Relaxed structures from a DFT study of the aqueous equilibrium [Mg(H2O)6]²⁺ + NO3⁻ ⇌ [Mg(NO3)(H2O)5]⁺ + H2O; ligand, in any protonation state: nitrate

They can include metastable forms and fragments. Learned potentials proposed many of the starting structures.

A dissolved species (10 H, 1 Mg, 1 N and 8 O atoms, charge +1, singlet), relaxed in B3LYP-D4 in a continuum of water:
20
pbc="F F F"
Mg -0.27 0.033 -0.085
O 0.768 -0.374 1.711
N 2.001 -0.563 1.943
O 2.77 -0.861 1.005
O 2.419 -0.455 3.1
O 1.069 -1.168 -1.109
O -1.514 1.208 1.093
O 0.937 1.705 -0.4
O -1.392 0.509 -1.773
O -1.484 -1.625 0.252
H 1.597 1.706 -1.111
H -1.502 1.102 2.058
H -1.866 -0.188 -2.254
H 1.881 -1.186 -0.552
H -1.413 -2.404 -0.323
H -1.029 1.099 -2.452
H -2.447 1.316 0.85
H -2.429 -1.523 0.446
H 1.351 -0.927 -2.004
H 0.551 2.595 -0.396

A dissolved species (8 H, 1 Mg, 1 N and 7 O atoms, charge +1, singlet), relaxed in B3LYP-D4 in a continuum of water:
17
pbc="F F F"
Mg 0.041 -0.001 -0.014
O -1.811 0.478 -1.017
N -1.737 -0.528 -1.789
O -0.723 -1.268 -1.627
O -2.59 -0.762 -2.632
O 1.733 -1.101 0.309
O -1.056 -1.118 1.342
O 0.207 1.505 1.352
O 1.016 1.159 -1.423
H 2.28 -0.967 1.099
H 1.742 -2.057 0.138
H -1.939 -0.822 1.616
H -0.634 -1.466 2.143
H 0.024 1.397 2.298
H 0.827 2.247 1.272
H 0.644 2.013 -1.696
H 1.976 1.292 -1.371

A dissolved species (10 H, 1 Mg, 1 N and 8 O atoms, charge +1, singlet), relaxed in B3LYP-D4 in a continuum of water:
20
pbc="F F F"
Mg 0.182 -0.197 -0.132
O -1.705 0.668 -0.544
N -2.557 1.273 0.174
O -2.448 1.251 1.419
O -3.488 1.872 -0.373
O -0.615 -2.079 -0.529
O -0.348 -0.419 1.857
O 0.527 0.052 -2.164
O 2.068 -1.046 0.095
O 0.976 1.693 0.263
H -0.374 -2.568 -1.331
H -0.69 -2.741 0.176
H -1.119 0.18 1.989
H 0.29 -0.208 2.556
H 0.033 0.715 -2.671
H 1.436 0.081 -2.502
H 2.776 -0.57 0.557
H 2.163 -1.977 0.347
H 1.276 1.926 1.156
H 1.617 2.094 -0.345

A dissolved species (8 H, 1 Mg, 1 N and 7 O atoms, charge +1, singlet), relaxed in B3LYP-D4 in a continuum of water:
17
pbc="F F F"
Mg -0.006 -0.016 0.019
O 1.117 1.644 0.897
N 0.993 2.344 -0.15
O 0.347 1.801 -1.099
O 1.463 3.467 -0.244
O 1.758 -0.748 -0.782
O 0.135 -1.225 1.646
O -1.758 0.845 0.708
O -1.077 -1.157 -1.292
H 2.039 -1.658 -0.596
H 1.986 -0.582 -1.71
H 0.638 -1.041 2.454
H -0.215 -2.125 1.73
H -2.35 0.347 1.294
H -2.334 1.34 0.104
H -2.03 -1.319 -1.212
H -0.706 -1.916 -1.767

A dissolved species (10 H, 1 Mg, 1 N and 8 O atoms, charge +1, singlet), relaxed in B3LYP-D4 in a continuum of water:
20
pbc="F F F"
Mg 0.208 -0.165 0.088
O -1.871 -0.272 -0.279
N -2.634 0.354 -1.076
O -2.141 1.035 -2
O -3.857 0.273 -0.926
O 2.24 -0.114 0.537
O 0.521 0.474 -1.855
O 0.403 -2.136 -0.554
O -0.274 -0.855 1.988
O 0.013 1.813 0.727
H 0.585 -2.85 0.077
H 1.176 1.165 -2.038
H 2.733 -0.932 0.711
H 0.126 2.043 1.662
H -1.165 -0.709 2.345
H 0.929 -2.339 -1.343
H 0.335 -0.689 2.724
H 0.42 2.536 0.224
H 2.599 0.549 1.148
H -0.348 0.82 -2.161

A dissolved species with 12 outer waters (34 H, 1 Mg, 1 N and 20 O atoms, charge +1, singlet), relaxed in B3LYP-D4 in a continuum of water:
56
pbc="F F F"
Mg -0.386 -0.783 -0.859
O -2.399 -0.246 -1.466
N -3.345 0.328 -0.849
O -3.318 0.393 0.403
O -4.278 0.815 -1.49
O -0.937 -2.787 -1.074
O -0.98 -0.859 1.157
O 0.13 -0.671 -2.903
O 1.577 -1.357 -0.361
O 0.013 1.227 -0.702
H -0.94 -3.086 -2.013
H -0.311 -3.384 -0.606
H -1.885 -0.48 1.142
H -0.454 -0.259 1.759
H -0.407 -0.019 -3.42
H 1.079 -0.44 -3.029
H 2.04 -0.809 0.325
H 1.604 -2.288 -0.041
H -0.288 1.756 0.074
H 0.946 1.514 -0.836
O -1.718 0.975 -3.991
H -2.139 0.636 -4.796
H -2.268 0.641 -3.257
O -0.483 -3.168 2.607
H -0.786 -2.368 2.116
H -1.278 -3.707 2.733
O 0.447 0.805 2.693
H 0.103 1.667 2.354
H 0.291 0.784 3.667
O 2.743 0.334 1.398
H 1.976 0.53 1.999
H 3.484 0.074 1.966
O 2.819 -0.225 -2.569
H 2.62 -0.814 -1.807
H 3.547 -0.643 -3.053
O -0.772 -3.13 -3.798
H -0.071 -3.729 -4.098
H -0.332 -2.257 -3.678
O 1.286 4.364 -0.185
H 1.837 3.601 -0.463
H 1.905 4.987 0.226
O -0.01 0.696 5.403
H -0.608 -0.036 5.625
H 0.791 0.519 5.923
O 2.68 1.98 -0.827
H 2.846 1.468 -0.003
H 2.894 1.354 -1.551
O -0.514 2.951 1.371
H 0.026 3.625 0.896
H -1.467 3.193 1.308
O 1.043 -3.908 0.493
H 0.555 -3.792 1.348
H 1.486 -4.768 0.532
O -3.25 3.182 1.183
H -3.715 3.377 2.011
H -3.428 2.236 1.01
